Relaxed structures: F-43m CdSe(110) on P4/nmm Ba2OTe(001)

6 cells of CdSe(110) on 6 of Ba2OTe(001), with [1-1-1] along [100]; the film is strained by +1.1% and −4.7% in the plane and +1.7% along its normal. The learned potential PET-MAD placed the film on the substrate, for up to three pairs of terminations. DFT then relaxed up to 6 Å on each side of the interface, with the rest of the substrate held and the rest of the film rigid, and the same atoms of each slab alone.

The interface (48 Ba, 66 Cd, 24 O, 66 Se and 24 Te atoms), relaxed in r2SCAN+rVV10:
228
Lattice="10.0835 0 0 0 15.1252 0 0 0 56" pbc="T T F"
Ba 0.003 2.524 7.172
Ba 5.045 2.524 7.172
Ba 0.003 7.565 7.172
Ba 5.045 7.565 7.172
Ba 0.003 12.607 7.172
Ba 5.045 12.607 7.172
Te 2.523 0.003 7.494
Te 7.565 0.003 7.494
Te 2.523 5.045 7.494
Te 7.565 5.045 7.494
Te 2.523 10.087 7.494
Te 7.565 10.087 7.494
O 0.005 2.526 9.552
O 5.047 2.526 9.552
O 0.005 7.567 9.552
O 5.047 7.567 9.552
O 0.005 12.609 9.552
O 5.047 12.609 9.552
Ba 5.036 0 10.458
Ba 10.078 0 10.458
Ba 2.514 2.521 10.453
Ba 7.556 2.521 10.453
Ba 5.036 5.042 10.458
Ba 10.078 5.042 10.458
Ba 2.514 7.563 10.453
Ba 7.556 7.563 10.453
Ba 5.036 10.083 10.458
Ba 10.078 10.083 10.458
Ba 2.514 12.605 10.453
Ba 7.556 12.605 10.453
O 2.521 0 11.334
O 7.563 0 11.334
O 2.521 5.042 11.334
O 7.563 5.042 11.334
O 2.521 10.084 11.334
O 7.563 10.084 11.334
Te 0 2.521 13.419
Te 5.042 2.521 13.419
Te 0 7.563 13.419
Te 5.042 7.563 13.419
Te 0 12.604 13.419
Te 5.042 12.604 13.419
Ba 2.521 0 13.773
Ba 7.563 0 13.773
Ba 2.521 5.042 13.773
Ba 7.563 5.042 13.773
Ba 2.521 10.084 13.773
Ba 7.563 10.084 13.773
Ba 0 2.521 17.087
Ba 5.042 2.521 17.087
Ba 0 7.563 17.087
Ba 5.042 7.563 17.087
Ba 0 12.604 17.087
Ba 5.042 12.604 17.087
Te 2.521 0 17.441
Te 7.563 0 17.441
Te 2.521 5.042 17.441
Te 7.563 5.042 17.441
Te 2.521 10.084 17.441
Te 7.563 10.084 17.441
O 0 2.521 19.526
O 5.042 2.521 19.526
O 0 7.563 19.526
O 5.042 7.563 19.526
O 0 12.604 19.526
O 5.042 12.604 19.526
Ba 0.002 0.029 20.444
Ba 5.064 0.04 20.372
Ba 2.517 2.527 20.393
Ba 7.568 2.527 20.399
Ba 0.006 5.017 20.399
Ba 5.023 5.031 20.392
Ba 7.536 7.529 20.404
Ba 2.553 7.556 20.424
Ba 5.067 10.055 20.44
Ba 10.067 10.077 20.42
Ba 2.51 12.6 20.399
Ba 7.572 12.625 20.478
O 7.59 5.035 21.264
O 2.475 5.087 21.285
O 7.594 10.089 21.342
O 2.59 15.056 21.272
O 2.504 10.105 21.448
O 7.533 15.117 21.378
Te 0.067 2.477 23.219
Te 5.014 2.587 23.152
Te 5.015 7.481 23.16
Te 0.018 12.763 23.362
Ba 2.595 0.105 23.687
Ba 2.545 4.972 23.724
Ba 7.481 4.978 23.673
Te 9.986 7.499 23.658
Te 5.177 12.592 23.749
Ba 7.547 0.181 23.791
Ba 7.517 9.934 23.81
Ba 2.582 10.042 23.825
Cd 10.039 13.345 26.273
Cd 9.762 6.635 26.463
Cd 5.861 11.931 26.497
Se 8.82 4.117 26.599
Se 5.365 9.288 26.554
Se 5.607 1.383 26.665
Se 2.294 6.429 26.722
Se 8.516 11.347 26.682
Se 2.441 13.877 26.697
Cd 6.392 3.722 27.396
Cd 3.197 1.076 27.511
Cd 3.06 8.729 27.491
Se 9.061 0.097 28.505
Cd 9.53 2.693 28.701
Se 8.88 7.782 28.742
Cd 6.288 8.044 28.665
Cd 6.47 0.216 28.871
Cd 9.293 10.379 28.942
Se 5.503 12.896 28.937
Se 2.076 2.795 29.012
Cd 2.844 5.307 28.994
Se 5.465 5.476 29.019
Se 1.897 10.41 29.022
Cd 2.902 12.839 29.072
Cd 9.511 14.295 30.933
Se 5.579 1.537 31.024
Se 8.901 3.983 30.991
Cd 9.48 6.566 31.014
Se 5.484 9.062 31.019
Cd 6.29 4.084 31.117
Se 2.035 6.603 31.125
Cd 2.858 9.102 31.112
Cd 6.225 11.579 31.1
Se 8.836 11.719 31.139
Se 2.061 14.19 31.139
Cd 2.962 1.525 31.161
Cd 6.226 0.302 33.265
Se 8.84 0.294 33.264
Se 2.118 2.815 33.264
Cd 9.588 2.823 33.265
Cd 2.865 5.343 33.265
Se 5.479 5.336 33.264
Cd 6.226 7.864 33.265
Se 8.84 7.857 33.264
Se 2.118 10.378 33.264
Cd 9.588 10.385 33.265
Cd 2.865 12.906 33.265
Se 5.479 12.899 33.264
Cd 2.865 1.562 35.464
Se 5.479 1.555 35.463
Cd 6.226 4.083 35.464
Se 8.84 4.076 35.463
Se 2.118 6.597 35.463
Cd 9.588 6.604 35.464
Cd 2.865 9.125 35.464
Se 5.479 9.117 35.463
Cd 6.226 11.646 35.464
Se 8.84 11.638 35.463
Se 2.118 14.159 35.463
Cd 9.588 14.167 35.464
Cd 6.226 0.302 37.662
Se 8.84 0.294 37.661
Se 2.118 2.815 37.661
Cd 9.588 2.823 37.662
Cd 2.865 5.343 37.662
Se 5.479 5.336 37.661
Cd 6.226 7.864 37.662
Se 8.84 7.857 37.661
Se 2.118 10.378 37.661
Cd 9.588 10.385 37.662
Cd 2.865 12.906 37.662
Se 5.479 12.899 37.661
Cd 2.865 1.562 39.86
Se 5.479 1.555 39.859
Cd 6.226 4.083 39.86
Se 8.84 4.076 39.859
Se 2.118 6.597 39.859
Cd 9.588 6.604 39.86
Cd 2.865 9.125 39.86
Se 5.479 9.117 39.859
Cd 6.226 11.646 39.86
Se 8.84 11.638 39.859
Se 2.118 14.159 39.859
Cd 9.588 14.167 39.86
Cd 6.226 0.302 42.058
Se 8.84 0.294 42.057
Se 2.118 2.815 42.057
Cd 9.588 2.823 42.058
Cd 2.865 5.343 42.058
Se 5.479 5.336 42.057
Cd 6.226 7.864 42.058
Se 8.84 7.857 42.057
Se 2.118 10.378 42.057
Cd 9.588 10.385 42.058
Cd 2.865 12.906 42.058
Se 5.479 12.899 42.057
Cd 2.873 1.511 44.197
Cd 6.234 4.032 44.197
Cd 9.595 6.552 44.197
Cd 2.873 9.073 44.197
Cd 6.234 11.594 44.197
Cd 9.595 14.115 44.197
Se 5.495 1.505 44.292
Se 8.856 4.026 44.292
Se 2.134 6.547 44.292
Se 5.495 9.068 44.292
Se 8.856 11.589 44.292
Se 2.134 14.11 44.292
Se 8.852 0.289 46.375
Se 2.13 2.81 46.375
Se 5.491 5.331 46.375
Se 8.852 7.852 46.375
Se 2.13 10.373 46.375
Se 5.491 12.893 46.375
Cd 6.239 0.308 46.575
Cd 9.6 2.829 46.575
Cd 2.877 5.35 46.575
Cd 6.239 7.871 46.575
Cd 9.6 10.392 46.575
Cd 2.877 12.913 46.575
Cd 3.089 1.133 48.08
Cd 6.451 3.654 48.08
Cd 9.812 6.175 48.08
Cd 3.089 8.696 48.08
Cd 6.451 11.217 48.08
Cd 9.812 13.738 48.08
Se 5.536 1.387 48.848
Se 8.897 3.908 48.848
Se 2.175 6.429 48.848
Se 5.536 8.95 48.848
Se 8.897 11.471 48.848
Se 2.175 13.992 48.848

The strained slab of F-43m CdSe(110) alone (66 Cd and 66 Se atoms), relaxed in r2SCAN+rVV10:
132
Lattice="10.0835 0 0 0 15.1252 0 0 0 35.84" pbc="T T F"
Se 5.531 1.4 6.734
Se 8.892 3.922 6.734
Se 2.17 6.442 6.735
Se 5.53 8.964 6.734
Se 8.892 11.482 6.733
Se 2.17 14.005 6.735
Cd 3.085 1.147 7.503
Cd 6.446 3.668 7.502
Cd 9.808 6.189 7.503
Cd 3.084 8.71 7.503
Cd 6.446 11.231 7.503
Cd 9.808 13.75 7.502
Cd 6.234 0.321 9.006
Cd 9.596 2.842 9.005
Cd 2.873 5.364 9.006
Cd 6.234 7.883 9.004
Cd 9.596 10.406 9.006
Cd 2.874 12.926 9.006
Se 8.847 0.303 9.207
Se 2.124 2.824 9.209
Se 5.485 5.345 9.207
Se 8.847 7.867 9.208
Se 2.125 10.387 9.208
Se 5.486 12.908 9.209
Se 5.49 1.52 11.288
Se 8.851 4.04 11.288
Se 2.129 6.561 11.288
Se 5.49 9.081 11.287
Se 8.851 11.603 11.288
Se 2.128 14.124 11.288
Cd 2.869 1.524 11.384
Cd 6.229 4.045 11.384
Cd 9.59 6.566 11.384
Cd 2.868 9.087 11.384
Cd 6.229 11.607 11.385
Cd 9.59 14.129 11.384
Cd 6.221 0.318 13.524
Se 8.835 0.31 13.523
Se 2.113 2.831 13.523
Cd 9.583 2.838 13.524
Cd 2.86 5.359 13.524
Se 5.474 5.352 13.523
Cd 6.221 7.88 13.524
Se 8.835 7.873 13.523
Se 2.113 10.394 13.523
Cd 9.583 10.401 13.524
Cd 2.86 12.922 13.524
Se 5.474 12.915 13.523
Cd 2.86 1.578 15.722
Se 5.474 1.571 15.721
Cd 6.221 4.099 15.722
Se 8.835 4.092 15.721
Se 2.113 6.612 15.721
Cd 9.583 6.62 15.722
Cd 2.86 9.141 15.722
Se 5.474 9.133 15.721
Cd 6.221 11.662 15.722
Se 8.835 11.654 15.721
Se 2.113 14.175 15.721
Cd 9.583 14.182 15.722
Cd 6.221 0.318 17.921
Se 8.835 0.31 17.919
Se 2.113 2.831 17.919
Cd 9.583 2.838 17.921
Cd 2.86 5.359 17.921
Se 5.474 5.352 17.919
Cd 6.221 7.88 17.921
Se 8.835 7.873 17.919
Se 2.113 10.394 17.919
Cd 9.583 10.401 17.921
Cd 2.86 12.922 17.921
Se 5.474 12.915 17.919
Cd 2.86 1.578 20.119
Se 5.474 1.571 20.118
Cd 6.221 4.099 20.119
Se 8.835 4.092 20.118
Se 2.113 6.612 20.118
Cd 9.583 6.62 20.119
Cd 2.86 9.141 20.119
Se 5.474 9.133 20.118
Cd 6.221 11.662 20.119
Se 8.835 11.654 20.118
Se 2.113 14.175 20.118
Cd 9.583 14.182 20.119
Cd 6.221 0.318 22.317
Se 8.835 0.31 22.316
Se 2.113 2.831 22.316
Cd 9.583 2.838 22.317
Cd 2.86 5.359 22.317
Se 5.474 5.352 22.316
Cd 6.221 7.88 22.317
Se 8.835 7.873 22.316
Se 2.113 10.394 22.316
Cd 9.583 10.401 22.317
Cd 2.86 12.922 22.317
Se 5.474 12.915 22.316
Cd 2.868 1.526 24.455
Cd 6.229 4.047 24.455
Cd 9.591 6.568 24.455
Cd 2.868 9.089 24.455
Cd 6.229 11.61 24.455
Cd 9.591 14.131 24.455
Se 5.49 1.521 24.551
Se 8.851 4.042 24.551
Se 2.129 6.563 24.551
Se 5.49 9.084 24.551
Se 8.851 11.605 24.551
Se 2.129 14.126 24.551
Se 8.847 0.305 26.633
Se 2.125 2.826 26.633
Se 5.486 5.347 26.633
Se 8.847 7.868 26.633
Se 2.125 10.388 26.633
Se 5.486 12.909 26.633
Cd 6.234 0.324 26.834
Cd 9.595 2.845 26.834
Cd 2.872 5.366 26.834
Cd 6.234 7.887 26.834
Cd 9.595 10.408 26.834
Cd 2.872 12.929 26.834
Cd 3.085 1.149 28.338
Cd 6.446 3.67 28.338
Cd 9.807 6.191 28.338
Cd 3.085 8.712 28.338
Cd 6.446 11.233 28.338
Cd 9.807 13.754 28.338
Se 5.531 1.403 29.107
Se 8.892 3.924 29.107
Se 2.17 6.445 29.107
Se 5.531 8.966 29.107
Se 8.892 11.487 29.107
Se 2.17 14.008 29.107
